Relaxed structures: amorphous Ti44Hf31La25 oxide

A learned potential made each cell by melting and quenching, and DFT then relaxed it at 0 K.

A cell of the glass, with its volume free (Hf11La8O64Ti15), relaxed in r2SCAN+rVV10:
98
Lattice="10.7074 0 0 0 10.7074 0 0 0 10.7074" pbc="T T T"
Ti 3.067 8.62 0.133
O 4.653 1.402 0.166
O 10.109 8.244 0.204
O 5.042 3.964 0.304
O 3.845 6.693 0.443
O 2.151 2.458 0.597
Hf 1.049 4.124 0.635
O 10.348 5.67 0.632
O 2.841 10.473 0.552
O 9.04 10.518 0.589
O 6.565 10.29 0.941
La 8.424 3.788 1.13
O 7.094 5.673 1.062
O 1.711 7.863 1.345
Ti 4.7 10.571 1.374
Ti 10.695 7.165 1.668
O 4.193 8.815 1.773
O 2.622 4.768 1.896
O 6.934 7.987 1.864
La 0.881 1.071 2.09
Hf 8.158 9.504 2.229
O 0.152 3.423 2.344
La 4.428 3.018 2.458
Hf 3.101 6.751 2.511
Ti 6.745 6.288 2.748
O 9.385 7.875 2.779
O 4.599 0.655 2.921
O 8.126 2.397 3.053
O 0.889 6.251 3.108
O 4.991 6.597 3.05
O 8.617 5.256 3.267
O 6.237 4.342 3.382
O 9.768 10.603 3.363
O 2.408 2.519 3.529
O 7.21 10.241 3.807
Hf 1.341 4.195 3.877
O 1.581 0.065 4.005
O 2.925 8.063 4.121
Ti 7.741 3.83 4.249
O 7.25 7.228 4.401
O 2.865 5.452 4.504
La 5.17 8.847 4.51
Hf 9.284 6.718 4.605
Hf 8.368 0.996 4.718
O 0.136 8.094 4.783
Ti 0.226 9.898 4.806
O 9.695 2.715 5.06
O 6.985 2.457 5.276
O 0.102 5.417 5.335
Hf 1.724 6.972 5.254
La 2.653 1.278 5.779
O 4.471 2.699 5.829
O 1.692 3.527 5.86
O 7.961 5.054 5.882
O 9.668 10.583 5.95
O 5.262 6.355 5.991
O 4.859 0.215 6.136
O 8.81 7.712 6.316
Ti 6.924 6.775 6.367
O 1.424 9.803 6.375
O 7.388 0.434 6.517
Ti 5.929 1.77 6.621
Hf 10.488 3.662 6.59
O 6.486 8.667 6.69
La 3.941 4.666 6.808
O 3.894 8.62 6.882
O 1.79 7.085 7.236
Hf 8.396 9.498 7.26
O 6.163 3.445 7.698
Ti 2.347 9.011 7.678
O 0.802 2.261 7.847
O 8.948 2.764 7.795
O 9.748 5.056 7.949
Hf 5.216 9.849 7.914
Ti 7.88 4.485 8.014
O 3.162 0.04 8.232
O 7.291 6.318 8.162
O 10.034 8.826 8.357
O 5.838 1.064 8.553
O 9.058 0.302 8.885
O 4.639 5.742 8.869
Ti 10.142 1.904 8.952
O 3.808 3.029 8.958
La 0.164 6.685 9.003
O 7.073 9.419 9.012
O 1.68 8.703 9.502
Ti 5.768 2.849 9.573
O 4.48 8.848 9.617
O 7.332 4.193 9.676
O 1.914 5.06 9.741
Hf 2.902 1.353 9.788
O 0.734 0.581 9.94
Ti 10.358 9.776 9.881
Ti 7.507 0.249 10.181
Ti 3.75 5.058 10.189
La 6.256 7.193 10.229
O 10.243 3.028 10.396
O 7.226 1.976 10.576

A cell of the glass, with its volume free (Hf10La10O65Ti15), relaxed in r2SCAN+rVV10:
100
Lattice="10.9358 0 0 0 10.9358 0 0 0 10.9358" pbc="T T T"
O 6.066 1.594 0.051
O 2.206 8.482 0.072
O 2.895 5.69 0.229
La 6.35 8.165 0.161
O 5.633 5.6 0.563
O 2.103 0.105 0.696
O 1.043 3.586 0.8
O 4.022 3.159 0.946
Ti 10.408 4.448 0.854
O 10.82 6.333 0.918
Ti 3.514 9.801 1.061
O 9.44 2.77 1.173
O 6.806 3.65 1.67
O 4.477 8.316 1.659
O 7.848 9.457 1.773
O 0.005 9.762 1.786
La 0.369 1.316 1.908
O 4.432 0.057 2.225
Ti 4.046 1.839 2.262
Ti 6.076 5.36 2.296
La 2.296 6.664 2.291
La 9.24 7.481 2.314
O 7.056 6.801 2.464
O 9.626 4.833 2.664
O 2.398 1.918 2.863
Hf 8.355 3.193 2.883
O 2.413 9.246 2.946
O 4.475 5.577 3.165
O 8.733 1.24 3.287
Ti 8.089 10.373 3.298
O 1.478 4.737 3.445
O 0.248 7.3 3.682
O 4.772 2.425 3.79
Hf 0.631 9.441 3.778
O 6.864 4.202 4.062
La 4.601 9.281 4.079
O 0.449 0.505 4.228
O 9.385 9.316 4.18
O 6.63 10.316 4.215
Hf 10.905 5.119 4.508
O 3.009 7.088 4.614
O 9.154 3.532 4.808
Ti 4.426 5.974 4.975
La 2.397 2.331 5.145
O 8.94 6.214 5.13
Ti 5.633 3.153 5.223
O 5.694 7.281 5.283
O 3.84 4.261 5.528
O 3.757 0.281 5.588
Ti 7.991 4.777 5.656
O 6.623 1.737 5.757
O 0.499 3.543 5.821
O 1.101 9.032 5.817
La 9.802 1.352 5.88
O 0.721 6.246 6.199
O 6.14 4.742 6.318
Ti 2.18 7.428 6.314
O 3.671 8.823 6.378
La 9.691 8.034 6.464
Ti 5.197 0.699 6.675
O 4.558 2.497 6.836
O 3.881 6.329 6.936
O 5.88 9.852 6.882
O 1.136 0.886 6.955
O 8.95 10.252 7.125
Hf 5.305 7.888 7.237
O 8.64 4.388 7.308
Hf 2.375 10.193 7.294
Hf 4.5 4.364 7.709
O 7.31 7.993 7.774
La 0.243 4.529 7.98
O 2.041 8.145 8.026
Ti 7.435 9.868 8.037
O 3.883 0.32 8.164
O 9.9 1.856 8.254
O 9.557 6.548 8.28
O 6.433 0.797 8.435
O 2.845 4.918 8.735
Ti 0.549 1.185 8.846
O 5.948 5.085 8.936
Hf 8.004 5.287 9.065
O 1.355 10.383 9.053
O 1.459 2.686 9.234
O 4.674 7.714 9.182
O 4.394 2.917 9.411
O 0.884 6.332 9.399
Ti 5.035 0.855 9.639
Hf 2.788 7.033 9.629
O 7.617 9.908 9.811
O 7.646 3.479 9.898
O 9.861 4.663 10.051
Ti 10.224 6.915 10.058
La 8.38 1.295 10.212
O 10.367 8.684 10.227
O 10.665 0.604 10.547
Hf 2.669 3.807 10.507
O 8.27 6.688 10.574
O 4.666 10.234 10.577
Hf 5.857 3.699 10.733
Ti 0.741 9.823 10.871

A cell of the glass, with its volume free (Hf11La8O64Ti15), relaxed in r2SCAN+rVV10:
98
Lattice="10.7716 0 0 0 10.7716 0 0 0 10.7716" pbc="T T T"
O 2.429 8.985 0.013
La 0.311 9.748 0.049
Ti 9.272 6.894 0.128
O 8.288 2.796 0.352
O 9.863 0.771 0.706
Hf 3.722 1.704 0.961
O 4.026 3.717 1.091
O 10.402 5.962 1.212
O 8.987 8.414 1.15
La 10.604 3.165 1.408
La 6.551 4.34 1.427
O 6.353 8.284 1.375
Hf 8.022 1.111 1.57
O 2.713 6.297 1.657
O 4.629 0.035 1.757
La 3.804 8.539 1.829
O 1.835 1.642 1.891
O 0.928 8.243 2.212
O 6.31 2.121 2.334
Ti 0.915 6.324 2.358
O 8.702 4.55 2.629
Ti 7.929 8.717 2.637
O 1.159 4.599 2.855
O 5.395 5.623 2.89
O 7.116 10.488 2.87
O 9.142 1.771 3.081
Ti 5.468 0.769 3.235
O 3.908 1.884 3.325
O 2.579 9.93 3.399
O 9.368 9.457 3.541
Ti 2.117 0.99 3.601
O 7.815 7.118 3.579
O 0.406 0.392 3.828
La 3.391 4.353 3.782
O 5.203 8.414 3.836
Hf 0.673 9.147 3.976
Ti 8.816 5.459 4.077
O 10.489 6.673 4.058
Ti 5.864 6.781 4.283
Hf 9.283 0.586 4.707
O 1.749 2.553 4.723
O 7.279 4.964 5.012
O 4.301 6.183 5.146
O 5.189 0.562 5.167
O 1.83 7.876 5.161
O 7.715 1.879 5.467
O 9.792 4.302 5.454
O 1.706 4.999 5.519
Ti 0.754 6.476 5.603
O 2.514 0.177 5.706
La 4.036 8.98 5.841
O 7.903 10.16 5.756
O 4.039 3.381 5.863
O 10.553 9.706 5.873
Ti 0.678 3.293 6.028
O 10.378 1.67 6.133
O 6.412 7.337 6.052
Ti 3.616 1.718 6.229
Hf 7.97 3.614 6.378
Ti 6.651 0.495 6.451
Hf 0.85 0.067 7.096
O 10.592 6.783 7.135
La 8.183 8.19 7.121
La 5.038 5.62 7.199
O 1.887 1.983 7.295
O 6.177 3.434 7.336
O 5.904 9.82 7.358
O 4.63 1.323 7.681
O 0.8 4.224 7.743
O 4.109 7.68 7.747
O 7.676 5.631 7.755
O 2.095 9.528 8.09
O 7.354 1.003 8.165
O 8.714 3.208 8.271
O 10.282 0.05 8.662
Ti 5.243 2.808 8.842
Hf 0.506 5.903 8.859
O 3.731 3.899 8.993
Hf 1.732 2.874 9.129
Ti 3.117 8.428 9.128
Ti 7.972 4.65 9.198
O 7.301 8.58 9.268
Hf 6.115 10.514 9.313
O 2.315 6.67 9.351
Hf 9.023 1.462 9.489
O 10.359 7.682 9.685
O 10.739 2.469 9.834
O 6.297 4.035 9.812
O 9.639 5.227 9.781
O 4.828 9.076 10
O 2.577 1.418 10.166
O 5.272 1.488 10.209
O 1.452 4.505 10.378
O 4.871 6.426 10.418
O 7.64 0.154 10.55
Ti 6.233 7.685 10.487
O 7.534 6.186 10.688
Hf 3.273 5.291 10.769

A cell of the glass, with its volume free (Hf11La8O64Ti15), relaxed in r2SCAN+rVV10:
98
Lattice="10.7932 0 0 0 10.7932 0 0 0 10.7932" pbc="T T T"
Ti 8.508 4.485 0.152
O 5.019 6.872 0.342
O 6.357 9.144 0.327
Ti 1.065 4.624 0.365
O 10.081 5.379 0.408
O 3.191 5.053 0.536
O 5.384 0.929 0.574
Ti 0.731 1.567 0.55
O 2.186 0.495 0.669
O 8.433 10.735 1.049
O 8.933 2.959 1.063
Hf 7.266 1.614 1.305
Hf 2.793 7.062 1.276
O 3.551 9.083 1.299
Ti 5.128 10.169 1.519
La 3.878 2.686 1.575
O 0.804 3.152 1.647
O 7.742 5.57 1.58
Hf 6.649 7.283 1.58
O 8.522 8.155 1.649
O 1.336 5.745 1.8
O 6.08 3.201 1.897
O 1.236 8.234 2.089
O 0.05 0.866 2.315
O 3.988 0.407 2.68
La 10.241 6.679 2.693
O 6.425 0.294 2.76
O 5.704 8.724 2.775
Ti 10.03 2.58 2.877
La 1.889 10.166 3.1
O 8.39 1.858 3.198
O 3.469 6.831 3.253
O 9.597 4.35 3.411
La 8.523 10.097 3.384
O 6.262 6.536 3.526
La 7.159 4.34 3.552
O 3.723 3.929 3.904
Ti 4.819 7.673 4.129
Hf 5.139 0.325 4.434
O 10.063 8.422 4.42
O 1.055 5.358 4.533
Ti 2.901 5.325 4.607
O 5.863 2.382 4.694
O 10.685 2.501 4.694
O 4.047 9.302 4.783
O 3.249 1.233 4.86
O 6.755 10.104 5.223
Ti 10.396 4.462 5.304
O 9.403 6.055 5.431
O 1.12 10.635 5.361
O 9.141 0.083 5.627
O 4.34 6.464 5.563
Ti 10.651 0.994 5.824
Hf 3.97 2.74 5.886
O 8.137 3.785 5.899
Ti 9.785 7.778 6.113
Ti 6.891 2.551 6.245
O 2.856 4.446 6.25
O 5.024 0.882 6.538
O 8.148 8.324 6.601
Ti 7.595 10.103 6.842
O 0.29 3.976 6.909
La 2.976 10.316 6.856
O 5.65 3.443 7.174
O 1.956 6.972 7.245
Ti 3.748 6.592 7.347
O 0.121 8.93 7.306
O 7.65 1.352 7.424
O 10.618 1.144 7.647
O 2.923 2.163 7.584
O 4.1 8.333 7.754
La 7.833 5.649 7.909
O 9.869 6.661 7.873
O 6.347 9.795 8.115
Hf 1.864 3.816 8.165
O 5.503 6.42 8.394
O 3.441 5.101 8.542
Ti 10.653 10.149 8.633
Hf 0.711 7.23 8.782
O 8.776 10.315 8.772
Hf 9.001 1.866 8.932
O 1.72 10.296 8.933
La 5.364 1.359 8.96
O 9.074 3.83 9.121
Hf 5.622 8.315 9.269
O 1.077 5.366 9.41
O 7.566 7.649 9.59
O 4.24 9.993 9.694
O 6.897 4.846 9.988
Hf 4.844 5.062 9.986
O 10.461 8.743 9.96
O 7.391 1.798 10.05
O 1.43 2.946 10.066
O 10.349 0.91 10.162
O 4.542 3.12 10.169
O 2.275 7.833 10.195
Ti 2.665 9.69 10.415
Hf 8.52 9.176 10.583

A cell of the glass, with its volume free (Hf10La8O64Ti16), relaxed in r2SCAN+rVV10:
98
Lattice="10.7624 0 0 0 10.7624 0 0 0 10.7624" pbc="T T T"
O 10.036 5.575 0.058
O 5.939 1.254 0.26
O 10.535 1.601 0.281
Ti 8.55 9.045 0.397
O 4.631 9.629 0.567
O 8.433 3.571 1.011
La 4.145 5.095 1.032
Hf 8.077 5.615 0.999
Ti 0.858 5.575 1.182
O 8.79 7.493 1.189
O 3.402 7.591 1.206
Hf 0.852 0.015 1.288
Ti 6.686 2.681 1.393
Hf 4.364 0.663 1.529
O 7.104 9.425 1.509
O 9.897 9.813 1.518
O 4.288 2.808 1.722
O 6.192 6.411 1.665
O 8.131 1.276 1.837
Ti 9.67 2.389 1.802
O 0.573 7.287 1.752
O 0.349 3.798 1.946
Hf 5.251 8.272 2.076
O 2.555 0.694 2.37
O 2.263 5.721 2.655
O 0.155 1.303 2.846
O 6.386 3.977 2.753
Ti 2.174 7.699 2.773
Ti 7.065 10.759 2.811
O 5.917 1.535 2.926
O 1.394 9.43 2.887
O 8.612 5.603 3.112
O 5.216 10.06 3.084
La 9.85 8.271 3.419
Ti 0.933 3.143 3.644
O 3.844 7.81 3.582
O 9.287 2.951 3.7
Hf 4.685 3.026 3.842
O 2.656 3.521 3.752
Hf 6.621 5.772 3.803
O 6.411 7.74 3.858
O 8.129 10.258 4.103
O 4.641 5.144 4.175
Hf 1.95 0.169 4.369
O 1.318 7.319 4.588
Ti 9.208 4.426 4.728
O 0.425 4.593 4.75
O 3.718 1.384 4.807
Hf 2.675 5.608 4.759
O 0.969 1.856 5.119
O 8.869 7.413 5.31
O 0.296 9.963 5.25
La 9.449 0.931 5.379
O 7.511 4.937 5.381
La 5.07 8.721 5.512
O 2.903 9.701 5.623
O 5.623 2.852 5.7
O 9.285 3.292 6.227
O 3.271 7.046 6.169
O 2.735 4.393 6.333
O 5.637 0.087 6.517
Ti 4.585 1.546 6.49
Hf 1.661 8.398 6.544
Ti 8.625 7.9 6.923
La 0.91 3.232 7.083
O 8.694 9.956 7.099
O 6.701 8.104 7.294
La 7.191 3.812 7.503
O 10.478 8.193 7.526
O 2.897 1.601 7.564
O 5.745 5.573 7.789
O 8.661 6.212 7.796
O 10.42 1.196 7.877
O 1.382 10.107 7.855
O 0.682 5.396 8.113
Ti 10.278 9.977 8.126
La 3.319 5.684 8.209
O 5.398 2.142 8.252
O 2.359 7.809 8.479
O 4.067 9.945 8.723
La 6.573 10.452 8.686
Ti 6.506 6.86 8.838
Ti 2.7 0.315 8.855
O 7.863 1.661 8.888
O 9.681 3.586 8.911
Ti 9.915 5.421 8.967
Ti 9.529 1.77 9.372
O 3.697 3.94 9.728
O 4.874 7.167 9.699
O 7.51 8.495 9.708
O 9.487 10.292 9.725
Ti 4.781 2.547 9.919
O 7.501 5.699 9.877
Hf 3.317 8.492 10.117
O 3.398 1.279 10.381
O 1.862 9.965 10.488
O 2.062 5.662 10.7
O 6.049 3.744 10.757

A cell of the glass, with its volume free (Hf11La10O67Ti15), relaxed in r2SCAN+rVV10:
103
Lattice="11.0624 0 0 0 11.0624 0 0 0 11.0624" pbc="T T T"
Ti 0.033 1.907 0.013
O 9.078 2.644 0.117
O 7.06 4.126 0.13
O 7.828 0.576 0.187
O 10.651 0.139 0.273
O 9.362 8.894 0.627
O 1.401 9.068 0.553
La 5.869 10.647 0.621
Ti 0.958 5.151 0.697
O 4.651 4.914 1.163
O 10.252 5.841 1.276
O 2.177 3.957 1.397
Ti 2.827 8.32 1.438
O 6.601 8.337 1.407
Hf 10.892 9.762 1.733
Hf 8.811 1.328 1.779
Hf 8.746 7.38 1.793
O 3.807 9.944 1.766
O 10.801 2.218 1.885
O 1.813 6.483 1.878
O 5.519 2.554 2.042
Ti 6.692 3.904 2.002
O 7.143 5.928 2.342
Ti 3.394 5.37 2.365
O 7.078 0.347 2.605
O 4.224 7.139 2.626
O 8.202 3.062 2.685
O 1.242 0.22 2.764
O 3.225 1.705 2.833
O 10.501 7.997 2.76
Hf 1.415 2.568 2.918
O 9.712 10.929 2.924
Ti 5.913 7.864 3.007
O 2.015 8.873 3.145
O 0.486 4.417 3.291
Ti 0.085 6.209 3.32
Ti 2.967 10.858 3.257
O 3.347 4.205 3.693
O 7.891 7.894 3.727
O 6.09 4.28 3.889
O 5.701 9.366 3.954
Hf 4.754 2.706 4.075
O 9.492 5.804 4.094
Ti 6.364 0.076 4.184
O 4.553 0.572 4.369
Hf 7.439 5.685 4.39
O 1.114 6.718 4.712
O 0.796 2.115 4.751
Ti 1.973 8.426 4.943
O 6.592 1.819 4.981
La 9.924 3.487 4.961
O 6.083 7.026 4.979
O 2.427 10.414 5.041
La 10.999 11.001 4.991
Ti 7.406 8.622 5.483
O 7.625 10.472 5.49
O 3.421 7.718 5.832
O 0.493 8.893 5.852
O 4.068 2.917 6.016
O 8.019 4.707 6.066
O 9.336 1.358 6.325
O 8.648 7.955 6.537
O 10.938 4.581 6.609
Ti 4.907 7.093 6.57
O 5.298 5.286 6.69
La 3.252 0.842 6.786
Hf 7.182 1.192 6.83
O 6.011 8.64 6.79
La 10.756 6.874 6.877
O 5.577 0.054 7.296
O 0.816 0.492 7.311
Ti 3.993 4.091 7.589
O 2.67 5.396 7.668
Hf 7.032 4.698 7.789
O 6.415 2.727 7.863
Ti 10.049 0.662 7.982
Ti 5.181 9.55 8.288
O 2.994 2.758 8.419
O 4.499 7.588 8.377
La 0.813 3.835 8.479
O 8.168 0.808 8.57
O 1.287 7.975 8.597
O 10.123 9.985 8.568
O 3.499 10.211 8.632
O 7.088 6.441 8.689
O 8.457 3.818 8.955
O 10.036 6.077 9.138
Hf 2.751 6.885 9.135
O 10.682 1.841 9.172
O 4.905 4.59 9.177
La 8.614 8.283 9.38
La 1.265 10.212 9.481
O 6.304 9.326 9.671
Hf 7.462 2.148 9.951
O 5.559 1.529 10.348
O 1.959 5.43 10.266
Hf 9.138 4.859 10.559
O 11.047 3.96 10.705
La 5.821 6.417 10.718
O 1.798 1.708 10.823
La 3.896 2.978 10.854
O 3.579 7.604 10.937
O 8.164 6.621 11.041
